Relaxed point defects in Li3NbS4 (I-43m)

Each is one defect in a periodic cell, named by the atoms that it adds and removes. Nearby atoms may have rearranged, and its site needn't be the most stable one. Unless it was free, the lattice is the bulk crystal's, which may come from another functional.

Nb in place of one S atom (Li24Nb9S31, charge +3, atomic moments summing to 1.5 μB), loosely relaxed in r2SCAN+rVV10:
64
Lattice="0 0 -10.2637 0 10.2637 0 10.2637 0 0" pbc="T T T"
S 9.332 3.566 -9.201
S 6.553 1.275 -9.08
S 3.817 9.014 -9.055
S 9.128 9.111 -9.142
Li 6.416 3.834 -8.98
S 1.237 6.444 -8.981
Li 3.856 6.407 -9.007
S 6.407 6.366 -8.953
Li 6.461 8.924 -8.981
Li 3.892 1.279 -8.942
S 3.788 3.809 -8.934
Li 8.934 6.375 -8.949
S 1.238 1.061 -8.756
Nb 1.545 8.705 -8.753
Nb 8.837 1.315 -8.71
Li 1.378 4.126 -8.56
Nb 3.793 3.633 -6.591
Nb 6.557 6.589 -6.642
Li 6.424 1.321 -6.474
Li 9.061 3.854 -6.492
Li 1.327 6.382 -6.459
Li 3.849 8.914 -6.459
S 1.233 9.008 -6.5
Li 1.362 1.336 -6.419
S 3.898 1.32 -6.385
S 8.985 1.255 -6.439
S 6.322 3.931 -6.357
S 3.975 6.316 -6.356
S 8.884 6.353 -6.425
S 6.4 8.897 -6.401
Li 8.927 8.866 -6.425
S 1.439 3.795 -6.249
Li 1.302 8.452 -4.307
Li 8.654 1.397 -4.007
S 8.83 3.85 -3.951
S 3.96 3.959 -3.961
S 6.313 6.347 -3.991
Li 3.952 1.432 -3.897
S 6.327 1.361 -3.864
Li 1.184 3.939 -3.879
S 1.446 6.268 -3.947
Li 8.995 6.401 -3.934
S 3.615 9.013 -3.866
Li 6.366 9.002 -3.865
S 9.372 9.255 -3.763
Nb 6.492 3.697 -3.664
Nb 3.753 6.641 -3.74
Nb 1.02 0.306 -2.472
S 3.049 1.298 -1.559
Li 8.891 4.01 -1.466
S 1.243 4.25 -1.488
S 9.297 1.276 -1.418
Li 6.571 1.361 -1.364
Li 3.772 3.895 -1.427
S 6.365 3.879 -1.358
S 3.938 6.439 -1.435
Li 1.422 6.517 -1.421
Li 6.445 6.539 -1.375
S 8.969 6.488 -1.362
Nb 8.902 8.756 -1.431
Li 3.949 8.976 -1.335
S 6.595 9.124 -1.33
S 1.202 8.782 -1.023
Nb 1.058 2.226 -0.533

Nb in place of one S atom (Li24Nb9S31, charge +5), loosely relaxed in r2SCAN+rVV10:
64
Lattice="0 0 -10.2637 0 10.2637 0 10.2637 0 0" pbc="T T T"
S 9.34 3.538 -9.257
S 9.173 9.15 -9.215
S 6.585 1.264 -9.108
S 3.803 3.838 -8.968
Li 6.468 3.861 -8.998
Li 3.863 6.449 -8.983
S 6.411 6.408 -8.953
S 1.228 6.483 -8.961
S 3.797 9.055 -9.037
Li 8.928 6.404 -8.926
Li 6.403 8.942 -8.889
S 1.239 1.077 -8.754
Li 3.983 1.311 -8.834
Nb 8.839 1.332 -8.663
Nb 1.538 8.733 -8.679
Li 1.378 4.138 -8.636
Nb 3.757 3.74 -6.64
Nb 6.57 6.581 -6.646
Li 6.397 1.32 -6.461
Li 9.016 3.889 -6.478
Li 1.31 6.336 -6.457
S 1.21 9.089 -6.475
S 8.98 1.266 -6.418
Li 1.433 1.4 -6.438
S 3.907 1.411 -6.372
S 6.305 3.986 -6.352
S 8.889 6.388 -6.425
S 6.369 8.905 -6.364
Li 3.848 9.026 -6.399
S 1.411 3.825 -6.301
S 3.94 6.35 -6.346
Li 8.859 8.875 -6.326
Li 1.284 8.291 -4.397
Li 4.002 1.412 -3.966
Li 8.672 1.399 -3.988
S 6.275 6.396 -3.973
S 6.338 1.41 -3.857
Li 1.152 3.845 -3.912
S 8.847 3.876 -3.94
S 3.945 3.965 -3.927
S 1.392 6.172 -3.923
Li 8.948 6.42 -3.936
Li 6.103 9.083 -3.915
S 3.418 9.047 -3.806
Nb 6.524 3.752 -3.669
Nb 3.703 6.475 -3.72
S 9.489 9.171 -3.739
Nb 1.289 0.059 -2.524
S 3.189 1.245 -1.567
S 9.512 1.154 -1.626
Li 8.89 3.993 -1.465
S 1.252 4.151 -1.5
Li 6.422 1.421 -1.382
Li 3.831 3.945 -1.388
S 6.378 3.91 -1.359
Li 1.4 6.418 -1.435
S 3.9 6.465 -1.41
Li 6.412 6.494 -1.37
Nb 8.802 8.761 -1.427
S 6.56 9.137 -1.374
S 8.978 6.515 -1.325
Li 3.989 8.953 -1.322
S 1.268 8.715 -0.995
Nb 1.164 2.095 -0.593

Nb in place of one S atom (Li24Nb9S31, charge -1, atomic moments summing to 1.6 μB), loosely relaxed in r2SCAN+rVV10:
64
Lattice="0 0 -10.2637 0 10.2637 0 10.2637 0 0" pbc="T T T"
Li 1.188 4.602 -9.642
Nb 9.222 1.209 -9.061
S 1.24 6.737 -9.073
S 9.096 9.014 -9.097
Li 4.236 1.265 -9.007
S 6.643 1.319 -8.951
Li 3.689 6.518 -8.969
S 3.806 9.066 -9.026
Li 6.423 9.118 -8.96
S 3.26 3.644 -8.949
Li 6.722 3.716 -8.937
S 9.418 3.685 -8.947
S 6.335 6.266 -8.942
Li 9.02 6.369 -8.919
Nb 1.475 9.167 -8.868
Nb 1.232 2.253 -8.018
S 3.261 1.322 -6.629
Li 6.715 1.333 -6.554
S 9.42 1.324 -6.586
Li 1.318 6.461 -6.641
Nb 6.512 6.566 -6.64
Nb 3.558 3.745 -6.527
Li 8.858 3.788 -6.482
S 1.222 8.802 -6.499
Li 3.733 8.913 -6.479
Li 8.988 8.943 -6.474
S 6.189 3.865 -6.406
S 3.914 6.333 -6.353
S 8.807 6.343 -6.384
S 6.376 8.887 -6.427
S 1.24 4.06 -6.211
Li 1.191 0.632 -5.668
S 6.334 1.329 -4.005
S 6.269 6.256 -4.015
Li 9.022 1.352 -3.901
S 3.914 3.918 -3.938
S 8.807 3.886 -3.929
S 1.369 6.384 -3.888
S 3.9 8.886 -3.897
Li 3.688 1.302 -3.751
Li 1.317 3.629 -3.811
Li 8.954 6.446 -3.824
Li 1.363 8.92 -3.765
Li 6.459 8.922 -3.838
S 9.028 9.008 -3.769
Nb 6.511 3.631 -3.704
Nb 3.661 6.572 -3.699
S 1.24 1.197 -3.532
S 1.221 3.772 -1.47
Nb 8.805 8.81 -1.461
Li 3.732 3.792 -1.358
S 6.376 3.844 -1.384
S 3.9 6.374 -1.385
Li 1.363 6.506 -1.352
S 9.096 1.173 -1.256
Li 8.989 3.797 -1.329
Li 6.459 6.432 -1.349
S 9.028 6.501 -1.263
Li 3.81 8.944 -1.328
S 6.506 9.007 -1.263
S 3.806 1.245 -1.204
Li 6.422 1.31 -1.152
Nb 1.475 1.403 -1.101
S 1.193 9.125 -1.146

Nb in place of one S atom (Li24Nb9S31, charge -3), loosely relaxed in r2SCAN+rVV10:
64
Lattice="0 0 -10.2637 0 10.2637 0 10.2637 0 0" pbc="T T T"
Li 1.162 4.617 -9.622
Li 4.141 1.16 -9.112
Nb 9.314 1.182 -9.088
S 1.273 6.756 -9.077
S 9.075 8.992 -9.085
S 6.628 1.311 -8.959
S 3.285 3.682 -8.958
Li 3.669 6.569 -8.976
S 3.777 9.027 -9.026
Li 6.3 9.161 -8.968
Nb 1.363 9.384 -8.958
Li 6.816 3.677 -8.904
S 9.396 3.7 -8.918
S 6.35 6.238 -8.948
Li 9.118 6.364 -8.915
Nb 1.256 2.27 -8
Li 1.348 6.503 -6.69
Nb 6.524 6.558 -6.656
S 3.287 1.313 -6.59
Li 6.785 1.36 -6.589
S 9.397 1.352 -6.571
Nb 3.526 3.694 -6.579
Li 8.855 3.791 -6.477
S 1.212 8.836 -6.511
Li 3.671 8.887 -6.546
Li 9.037 8.989 -6.458
S 6.194 3.862 -6.409
S 3.929 6.294 -6.355
S 8.818 6.338 -6.373
S 6.377 8.874 -6.431
S 1.247 4.076 -6.193
Li 1.164 0.649 -5.653
S 6.348 1.323 -4.031
S 3.929 3.917 -3.977
S 6.285 6.254 -4.017
Li 9.118 1.356 -3.909
S 8.818 3.898 -3.932
S 1.373 6.393 -3.877
S 3.925 8.875 -3.919
Li 1.35 3.582 -3.767
Li 8.959 6.456 -3.816
Li 6.47 8.916 -3.83
Li 1.378 8.969 -3.836
S 9.015 9.002 -3.768
Li 3.669 1.295 -3.702
Nb 6.524 3.617 -3.711
Nb 3.661 6.572 -3.698
S 1.273 1.194 -3.515
Li 3.672 3.726 -1.382
S 1.211 3.761 -1.435
S 6.378 3.84 -1.395
S 3.925 6.353 -1.395
Li 6.471 6.441 -1.355
Nb 8.823 8.826 -1.446
S 9.073 1.186 -1.277
Li 9.037 3.815 -1.286
Li 1.378 6.434 -1.3
S 9.015 6.503 -1.27
Li 3.818 9.009 -1.264
S 6.507 9.004 -1.266
S 3.776 1.246 -1.244
S 1.186 9.089 -1.183
Li 6.302 1.304 -1.109
Nb 1.363 1.314 -0.887

Nb in place of one S atom (Li24Nb9S31, charge +2, atomic moments summing to 0.8 μB), loosely relaxed in r2SCAN+rVV10:
64
Lattice="0 0 -10.2637 0 10.2637 0 10.2637 0 0" pbc="T T T"
S 9.315 3.58 -9.196
S 6.544 1.284 -9.069
S 9.096 9.097 -9.097
Li 3.874 1.269 -8.964
Li 6.461 3.817 -8.985
S 1.244 6.444 -8.963
Li 3.853 6.398 -9.003
S 6.408 6.352 -8.954
Li 8.944 6.373 -8.995
Li 6.479 8.934 -9.037
S 3.832 9.002 -9.034
S 3.794 3.805 -8.932
S 1.229 1.049 -8.763
Nb 1.553 8.712 -8.755
Nb 8.847 1.302 -8.731
Li 1.369 4.12 -8.569
Nb 3.796 3.626 -6.593
Nb 6.562 6.587 -6.645
Li 6.438 1.315 -6.493
Li 9.064 3.842 -6.521
Li 1.331 6.381 -6.453
Li 3.86 8.901 -6.452
S 1.251 9.011 -6.489
Li 1.337 1.334 -6.429
S 3.896 1.315 -6.378
S 8.993 1.265 -6.446
S 6.325 3.924 -6.356
S 3.98 6.305 -6.357
S 8.887 6.352 -6.427
S 6.402 8.891 -6.404
Li 8.934 8.894 -6.422
S 1.441 3.794 -6.248
Li 1.31 8.464 -4.296
Li 8.633 1.377 -4.04
S 8.839 3.837 -3.955
S 3.964 3.954 -3.96
S 6.319 6.333 -3.994
Li 3.925 1.421 -3.874
S 6.311 1.364 -3.872
Li 1.189 3.944 -3.865
S 1.449 6.277 -3.948
Li 8.996 6.421 -3.921
S 3.662 8.989 -3.879
Li 6.421 8.996 -3.826
S 9.325 9.25 -3.795
Nb 6.501 3.695 -3.661
Nb 3.761 6.634 -3.724
Nb 0.886 0.296 -2.463
S 2.993 1.265 -1.569
Li 8.901 4.056 -1.46
S 1.262 4.26 -1.477
Li 6.565 1.332 -1.352
S 9.227 1.321 -1.396
Li 3.755 3.855 -1.436
S 6.363 3.878 -1.359
S 3.939 6.435 -1.424
Li 1.374 6.528 -1.405
S 8.996 6.508 -1.395
Li 6.479 6.587 -1.378
Nb 8.977 8.806 -1.4
Li 3.999 9.008 -1.334
S 6.604 9.129 -1.334
S 1.227 8.799 -0.997
Nb 1.018 2.224 -0.541

Nb in place of one S atom (Li24Nb9S31, charge +4, atomic moments summing to 0.8 μB), loosely relaxed in r2SCAN+rVV10:
64
Lattice="0 0 -10.2637 0 10.2637 0 10.2637 0 0" pbc="T T T"
S 9.357 3.551 -9.228
S 9.133 9.11 -9.175
S 6.576 1.267 -9.102
S 3.816 9.019 -9.058
S 3.787 3.814 -8.953
Li 6.405 3.847 -8.986
Li 3.868 6.409 -8.989
S 6.415 6.379 -8.952
S 1.236 6.453 -8.992
Li 3.933 1.288 -8.893
Li 8.935 6.406 -8.912
Li 6.439 8.924 -8.925
Nb 1.547 8.713 -8.771
S 1.253 1.059 -8.747
Nb 8.843 1.318 -8.696
Li 1.387 4.131 -8.566
Nb 3.785 3.66 -6.603
Nb 6.557 6.583 -6.641
Li 6.417 1.322 -6.469
Li 9.045 3.865 -6.475
Li 1.328 6.374 -6.463
S 1.215 9.014 -6.52
S 8.986 1.242 -6.44
Li 1.397 1.343 -6.416
S 3.909 1.344 -6.382
S 6.316 3.941 -6.371
S 3.971 6.326 -6.352
S 8.886 6.36 -6.419
Li 3.842 8.949 -6.442
S 6.395 8.9 -6.393
Li 8.908 8.851 -6.367
S 1.433 3.799 -6.261
Li 1.307 8.438 -4.334
Li 8.656 1.412 -3.988
S 8.836 3.857 -3.95
S 3.969 3.96 -3.961
S 6.302 6.369 -3.98
Li 3.973 1.443 -3.93
S 6.33 1.37 -3.859
Li 1.143 3.933 -3.907
S 1.432 6.264 -3.948
Li 8.982 6.39 -3.943
S 3.572 9.02 -3.851
Li 6.233 9.033 -3.914
Nb 6.489 3.71 -3.67
Nb 3.737 6.618 -3.734
S 9.44 9.253 -3.702
Nb 1.139 0.289 -2.469
S 3.136 1.303 -1.545
Li 8.88 3.995 -1.477
S 1.235 4.224 -1.516
S 9.363 1.217 -1.444
Li 6.535 1.39 -1.377
Li 3.8 3.923 -1.428
S 6.369 3.883 -1.362
S 3.93 6.438 -1.427
Li 1.435 6.491 -1.425
Li 6.411 6.489 -1.379
Nb 8.811 8.736 -1.393
S 6.551 9.118 -1.352
S 8.957 6.487 -1.333
Li 3.914 8.95 -1.337
S 1.226 8.764 -1.054
Nb 1.097 2.191 -0.541

Nb in place of one S atom (Li24Nb9S31, charge +6, atomic moments summing to 0.8 μB), loosely relaxed in r2SCAN+rVV10:
64
Lattice="0 0 -10.2637 0 10.2637 0 10.2637 0 0" pbc="T T T"
S 9.365 3.521 -9.24
S 9.17 9.138 -9.211
S 6.58 1.276 -9.116
Li 3.862 6.487 -9.074
S 3.792 3.871 -8.971
Li 6.447 3.861 -9.012
S 6.398 6.393 -8.95
S 1.24 6.481 -8.97
S 3.803 9.062 -9.027
Li 3.971 1.318 -8.902
Li 8.927 6.429 -8.938
Li 6.402 8.938 -8.88
S 1.205 1.071 -8.772
Nb 1.543 8.724 -8.692
Nb 8.825 1.301 -8.635
Li 1.366 4.173 -8.581
Nb 3.739 3.706 -6.673
Nb 6.604 6.561 -6.646
Li 6.411 1.305 -6.455
Li 9.02 3.873 -6.498
Li 1.307 6.327 -6.476
S 1.192 9.067 -6.488
S 8.972 1.25 -6.402
Li 1.447 1.345 -6.434
S 3.94 1.399 -6.435
S 8.911 6.378 -6.43
Li 3.819 9.053 -6.406
S 1.417 3.774 -6.273
S 6.283 3.977 -6.314
S 3.94 6.33 -6.301
S 6.342 8.872 -6.337
Li 8.845 8.878 -6.335
Li 1.286 8.263 -4.438
Li 4.027 1.304 -4.003
Li 8.694 1.362 -4.002
S 1.398 6.153 -3.96
S 6.27 6.345 -4
S 6.363 1.414 -3.867
S 3.889 3.764 -3.858
S 8.899 3.87 -3.927
Li 8.979 6.442 -3.939
Li 6.044 9.07 -3.903
Li 1.188 3.826 -3.849
Nb 3.727 6.057 -3.807
S 3.211 9.323 -3.767
Nb 6.625 3.755 -3.698
S 9.546 9.21 -3.717
Nb 1.365 0.015 -2.536
S 9.512 1.213 -1.659
S 3.063 1.352 -1.457
Li 1.516 6.488 -1.533
S 3.943 6.546 -1.534
Li 6.532 1.447 -1.396
S 6.386 3.915 -1.38
Li 8.845 4.047 -1.418
S 1.221 4.258 -1.407
Li 6.414 6.503 -1.357
Nb 8.814 8.767 -1.412
S 6.573 9.165 -1.402
S 8.972 6.53 -1.336
Li 4.001 9.007 -1.285
Li 3.853 4.045 -1.242
S 1.244 8.703 -0.98
Nb 1.019 2.218 -0.542

Nb in place of one S atom (Li24Nb9S31, charge -2, atomic moments summing to 0.9 μB), loosely relaxed in r2SCAN+rVV10:
64
Lattice="0 0 -10.2637 0 10.2637 0 10.2637 0 0" pbc="T T T"
Li 1.179 4.63 -9.597
Li 4.138 1.174 -9.097
Nb 9.159 1.216 -9.054
S 1.256 6.803 -9.073
S 9.109 9.018 -9.074
S 6.6 1.32 -8.951
S 3.238 3.597 -8.99
Li 3.668 6.517 -8.97
S 3.813 9.001 -9.023
Li 6.36 9.127 -8.952
Li 6.773 3.708 -8.917
S 9.381 3.686 -8.945
S 6.351 6.26 -8.948
Li 9.084 6.382 -8.914
Nb 1.475 9.363 -8.833
Nb 1.181 2.152 -8.119
S 3.239 1.282 -6.675
Li 1.335 6.451 -6.673
S 9.382 1.325 -6.585
Li 6.764 1.351 -6.561
Nb 3.545 3.675 -6.597
Nb 6.512 6.555 -6.649
Li 8.871 3.792 -6.478
S 1.221 8.812 -6.476
Li 3.73 8.893 -6.5
Li 9.008 8.955 -6.456
S 6.192 3.854 -6.417
S 3.923 6.3 -6.352
S 8.815 6.337 -6.383
S 6.385 8.876 -6.43
S 1.251 3.994 -6.277
Li 1.18 0.674 -5.641
S 6.35 1.324 -4.011
S 3.923 3.919 -3.972
S 6.28 6.253 -4.018
Li 9.083 1.357 -3.89
S 8.814 3.887 -3.934
S 1.375 6.387 -3.884
S 3.92 8.885 -3.903
Li 3.668 1.302 -3.753
Li 1.335 3.597 -3.819
Li 8.962 6.444 -3.826
Li 6.467 8.918 -3.834
Li 1.383 8.964 -3.78
S 9.033 9.001 -3.76
Nb 6.512 3.622 -3.715
Nb 3.667 6.576 -3.695
S 1.255 1.199 -3.467
S 1.22 3.795 -1.459
Nb 8.812 8.819 -1.452
Li 3.73 3.771 -1.377
S 6.385 3.84 -1.394
S 3.92 6.367 -1.386
Li 6.467 6.437 -1.354
S 3.812 1.248 -1.27
S 9.108 1.196 -1.252
Li 9.007 3.815 -1.318
Li 1.383 6.49 -1.307
S 9.033 6.51 -1.269
Li 3.79 8.981 -1.291
S 6.503 9.016 -1.254
Li 6.36 1.318 -1.143
S 1.176 9.18 -1.091
Nb 1.474 1.438 -0.908

Nb in place of one S atom (Li24Nb9S31, charge -4, atomic moments summing to 0.9 μB), loosely relaxed in r2SCAN+rVV10:
64
Lattice="0 0 -10.2637 0 10.2637 0 10.2637 0 0" pbc="T T T"
Li 1.186 4.603 -9.615
Li 4.102 1.156 -9.115
Nb 9.333 1.169 -9.101
S 1.266 6.746 -9.081
S 9.057 8.978 -9.084
S 6.627 1.313 -8.957
Li 3.661 6.551 -8.978
S 3.763 9.012 -9.042
Li 6.265 9.174 -8.967
Nb 1.324 9.385 -8.993
S 3.272 3.647 -8.949
Li 6.817 3.675 -8.899
S 9.398 3.694 -8.925
S 6.353 6.234 -8.946
Li 9.125 6.347 -8.921
Nb 1.278 2.269 -8.001
Li 1.35 6.504 -6.692
Nb 6.534 6.562 -6.651
S 3.273 1.322 -6.625
S 9.399 1.345 -6.577
Li 6.806 1.368 -6.594
Li 3.67 8.944 -6.57
Nb 3.53 3.774 -6.5
Li 8.881 3.794 -6.475
S 1.211 8.836 -6.522
Li 9.045 8.992 -6.451
S 6.225 3.882 -6.388
S 8.828 6.35 -6.371
S 6.388 8.884 -6.434
S 3.953 6.345 -6.347
S 1.227 4.08 -6.191
Li 1.187 0.656 -5.668
S 6.353 1.325 -4.035
S 6.301 6.264 -4.007
Li 9.125 1.349 -3.925
S 3.953 3.924 -3.927
S 8.828 3.899 -3.92
S 1.366 6.395 -3.876
S 3.927 8.871 -3.915
Li 1.378 8.972 -3.864
Li 1.351 3.578 -3.767
Li 8.966 6.461 -3.81
Li 6.467 8.928 -3.838
S 9.01 8.996 -3.769
Li 3.661 1.293 -3.719
Nb 6.533 3.62 -3.708
Nb 3.661 6.558 -3.713
S 1.266 1.19 -3.524
S 1.211 3.75 -1.434
S 6.388 3.837 -1.386
S 3.928 6.357 -1.4
Nb 8.827 8.839 -1.433
S 3.763 1.231 -1.258
S 9.057 1.187 -1.292
Li 3.67 3.702 -1.327
Li 9.045 3.821 -1.281
Li 1.378 6.405 -1.299
Li 6.468 6.434 -1.343
S 9.01 6.503 -1.274
Li 3.822 9.013 -1.26
S 6.504 9.001 -1.27
S 1.185 9.062 -1.209
Li 6.266 1.304 -1.096
Nb 1.324 1.278 -0.885

Nb in place of one Li atom (Li23Nb9S32, charge +4), loosely relaxed in r2SCAN+rVV10:
64
Lattice="0 0 -10.2637 0 10.2637 0 10.2637 0 0" pbc="T T T"
S 1.291 1.292 -9.008
Li 3.943 1.286 -9.003
S 9.029 3.754 -9.021
Li 1.286 3.941 -9.001
Li 6.484 3.859 -8.997
Li 3.854 6.487 -8.997
S 3.744 9.031 -9.021
S 9.145 9.146 -9.03
S 6.48 1.258 -8.939
Nb 8.736 1.464 -8.936
S 3.864 3.866 -8.921
S 6.372 6.376 -8.874
S 1.253 6.474 -8.937
Li 8.886 6.464 -8.918
Nb 1.453 8.731 -8.938
Li 6.459 8.889 -8.918
Nb 1.381 1.383 -6.721
Nb 3.972 3.977 -6.633
Nb 6.593 6.601 -6.574
S 9.14 1.282 -6.498
S 1.278 9.141 -6.498
S 3.767 1.38 -6.394
S 1.378 3.771 -6.398
Li 8.978 3.834 -6.432
S 6.337 3.868 -6.368
S 3.863 6.343 -6.369
S 8.88 6.38 -6.364
S 6.376 8.887 -6.365
Li 8.922 8.927 -6.366
Li 3.829 8.982 -6.432
Li 6.448 1.189 -6.346
Li 1.182 6.461 -6.346
S 3.927 3.931 -3.982
S 6.249 6.252 -4.008
S 1.225 1.229 -3.917
S 6.343 1.36 -3.892
S 8.825 3.889 -3.895
S 1.363 6.346 -3.894
S 3.887 8.832 -3.893
Li 3.867 1.235 -3.81
Li 8.826 1.351 -3.807
Li 1.24 3.872 -3.813
Li 8.942 6.464 -3.762
Li 1.351 8.83 -3.805
Li 6.463 8.942 -3.761
S 9.038 9.039 -3.697
Nb 6.519 3.681 -3.604
Nb 3.684 6.527 -3.603
Nb 1.441 1.45 -1.652
Li 6.401 1.298 -1.379
Li 3.766 3.767 -1.376
Li 8.917 3.849 -1.363
Li 1.296 6.405 -1.379
Nb 8.797 8.792 -1.398
Li 3.852 8.92 -1.361
S 3.712 1.22 -1.289
S 1.219 3.721 -1.29
S 6.349 3.855 -1.327
S 3.853 6.352 -1.326
Li 6.457 6.46 -1.292
S 9.028 6.503 -1.194
S 6.508 9.032 -1.193
S 9.147 1.199 -1.127
S 1.196 9.146 -1.128

Nb in place of one Li atom (Li23Nb9S32, charge +3, atomic moments summing to 0.8 μB), relaxed in r2SCAN+rVV10:
64
Lattice="0 0 -10.2637 0 10.2637 0 10.2637 0 0" pbc="T T T"
S 1.291 1.293 -8.998
Li 3.949 1.279 -9.009
S 9.024 3.761 -9.032
Li 1.28 3.946 -9.009
S 3.751 9.026 -9.033
S 9.145 9.146 -9.045
S 6.491 1.251 -8.941
Nb 8.746 1.467 -8.9
S 3.849 3.849 -8.948
Li 6.473 3.859 -8.948
S 6.37 6.374 -8.892
S 1.248 6.486 -8.938
Li 3.855 6.476 -8.946
Li 8.882 6.468 -8.904
Nb 1.456 8.741 -8.9
Li 6.462 8.885 -8.906
Nb 1.435 1.44 -6.702
Nb 3.798 3.8 -6.659
Nb 6.568 6.577 -6.579
S 9.146 1.276 -6.504
S 1.273 9.148 -6.504
S 3.825 1.322 -6.379
S 1.32 3.829 -6.383
Li 8.871 3.837 -6.44
S 8.876 6.38 -6.368
Li 3.832 8.877 -6.442
S 6.375 8.885 -6.369
Li 8.909 8.913 -6.383
Li 6.489 1.26 -6.343
S 6.289 3.911 -6.349
S 3.909 6.293 -6.349
Li 1.25 6.496 -6.341
S 3.918 3.92 -3.963
S 6.272 6.276 -3.967
S 1.241 1.246 -3.929
S 6.357 1.358 -3.884
S 8.833 3.883 -3.897
S 1.362 6.36 -3.886
S 3.882 8.841 -3.894
Li 3.891 1.244 -3.796
Li 8.833 1.358 -3.81
Li 1.241 3.896 -3.797
Li 8.943 6.46 -3.78
Li 1.357 8.835 -3.809
Li 6.46 8.942 -3.778
S 9.046 9.046 -3.704
Nb 6.518 3.692 -3.637
Nb 3.698 6.527 -3.635
Nb 1.439 1.447 -1.657
Li 6.408 1.319 -1.384
Li 3.778 3.78 -1.401
Li 8.904 3.843 -1.368
Li 1.318 6.412 -1.384
Nb 8.806 8.8 -1.406
Li 3.846 8.907 -1.365
S 3.711 1.219 -1.286
S 1.219 3.72 -1.287
S 6.353 3.857 -1.342
S 3.857 6.357 -1.34
Li 6.455 6.457 -1.297
S 9.04 6.511 -1.199
S 6.516 9.044 -1.197
S 9.156 1.203 -1.126
S 1.2 9.155 -1.126

One Li vacancy (Li47Nb16S64, charge -1), relaxed in r2SCAN+rVV10:
127
Lattice="-10.2637 -10.2637 0 -10.2637 0 -10.2637 0 -10.2637 -10.2637" pbc="T T T"
S -19.362 -19.364 -19.384
S -11.455 -11.457 -19.343
S -16.646 -16.647 -19.139
S -14.151 -14.153 -19.149
Nb -16.887 -16.89 -16.811
Nb -13.95 -13.949 -16.838
S -9.034 -11.509 -16.758
S -11.507 -9.036 -16.758
Li -11.598 -11.6 -16.735
S -16.627 -19.165 -16.626
S -19.163 -16.628 -16.626
S -14.214 -16.566 -16.564
S -16.566 -14.214 -16.565
S -11.636 -14.154 -16.63
S -14.153 -11.636 -16.629
S -16.58 -16.582 -14.212
S -14.209 -14.211 -14.206
S -8.895 -14.158 -14.157
S -6.378 -11.643 -14.151
S -14.157 -8.898 -14.157
S -11.643 -6.38 -14.151
S -14.156 -19.156 -14.148
S -11.632 -16.642 -14.145
S -19.153 -14.157 -14.148
Li -11.598 -14.069 -14.059
S -16.64 -11.632 -14.145
Li -14.067 -11.601 -14.057
Li -8.935 -11.584 -14.084
Li -11.582 -8.935 -14.085
Li -6.496 -8.937 -14.077
Li -8.936 -6.497 -14.08
Nb -13.945 -16.85 -13.958
Nb -16.846 -13.945 -13.959
S -11.511 -11.513 -14.012
S -9.034 -9.036 -14.004
Nb -11.716 -11.719 -11.703
Nb -8.818 -8.817 -11.717
Li -11.604 -16.746 -11.582
S -14.16 -16.635 -11.642
S -16.634 -14.161 -11.643
S -6.375 -14.162 -11.637
Li -14.069 -14.069 -11.591
Li -8.933 -14.078 -11.595
Li -16.744 -11.604 -11.58
Li -6.457 -11.599 -11.593
Li -14.078 -8.935 -11.594
Li -3.804 -8.933 -11.579
Li -11.599 -6.459 -11.595
Li -6.469 -6.471 -11.592
S -14.161 -6.377 -11.636
Li -8.931 -3.804 -11.58
S -11.457 -19.362 -11.462
S -9.03 -16.776 -11.501
S -11.511 -14.03 -11.499
S -19.361 -11.458 -11.461
S -14.027 -11.512 -11.499
S -3.756 -11.513 -11.506
S -16.777 -9.03 -11.501
S -6.503 -9.026 -11.503
S -9.025 -6.502 -11.502
S -11.512 -3.759 -11.506
S -9.09 -11.45 -11.436
S -11.449 -9.09 -11.437
S -11.456 -11.458 -9.076
S -9.091 -9.092 -9.065
S -11.5 -16.782 -9.013
S -9.029 -14.028 -9.022
S -16.781 -11.501 -9.012
S -6.51 -11.518 -9.016
S -14.025 -9.031 -9.023
S -3.754 -9.029 -9.03
S -11.517 -6.51 -9.016
S -9.027 -3.756 -9.029
Li -8.924 -16.775 -8.892
S -14.162 -14.163 -8.886
Li -11.602 -14.09 -8.924
Li -6.47 -14.089 -8.922
Li -14.09 -11.603 -8.924
Li -3.806 -11.585 -8.928
Li -16.771 -8.926 -8.894
Li -6.447 -8.938 -8.932
Li -14.088 -6.472 -8.922
Li -3.787 -6.493 -8.938
Li -8.936 -6.449 -8.931
S -6.376 -6.377 -8.884
Li -11.585 -3.806 -8.926
Li -6.491 -3.788 -8.937
Nb -8.822 -11.718 -8.81
Nb -11.714 -8.822 -8.811
Nb -1.417 -8.839 -8.765
Nb -8.839 -1.42 -8.764
Nb -6.584 -6.587 -6.576
Nb -3.69 -3.689 -6.577
Li -8.922 -14.088 -6.463
Li -11.606 -11.607 -6.462
Li -6.467 -11.611 -6.457
S -9.029 -11.519 -6.498
S -11.518 -9.03 -6.499
Li -14.086 -8.922 -6.465
Li -8.939 -8.939 -6.451
Li -3.796 -8.946 -6.501
Li -11.609 -6.467 -6.456
Li -1.278 -6.488 -6.47
Li -8.946 -3.797 -6.499
Li -6.487 -1.279 -6.472
S -11.644 -14.162 -6.369
S -14.162 -11.644 -6.368
S -6.38 -8.897 -6.37
S -8.895 -6.381 -6.37
S -3.958 -6.317 -6.306
S -6.316 -3.959 -6.307
S -6.32 -6.322 -3.947
S -3.955 -3.957 -3.949
Li -8.939 -11.595 -3.787
S -11.523 -11.524 -3.78
S -9.029 -9.031 -3.768
Li -11.593 -8.94 -3.788
Li -6.485 -8.94 -3.791
Li -8.94 -6.486 -3.792
Li -1.329 -3.809 -3.792
Li -3.807 -1.332 -3.79
Nb -3.691 -6.59 -3.685
Nb -6.586 -3.69 -3.686
Nb -1.437 -1.441 -1.468
Nb -8.827 -8.826 -1.435
Li -6.478 -6.48 -1.301
Li -3.794 -3.794 -1.323
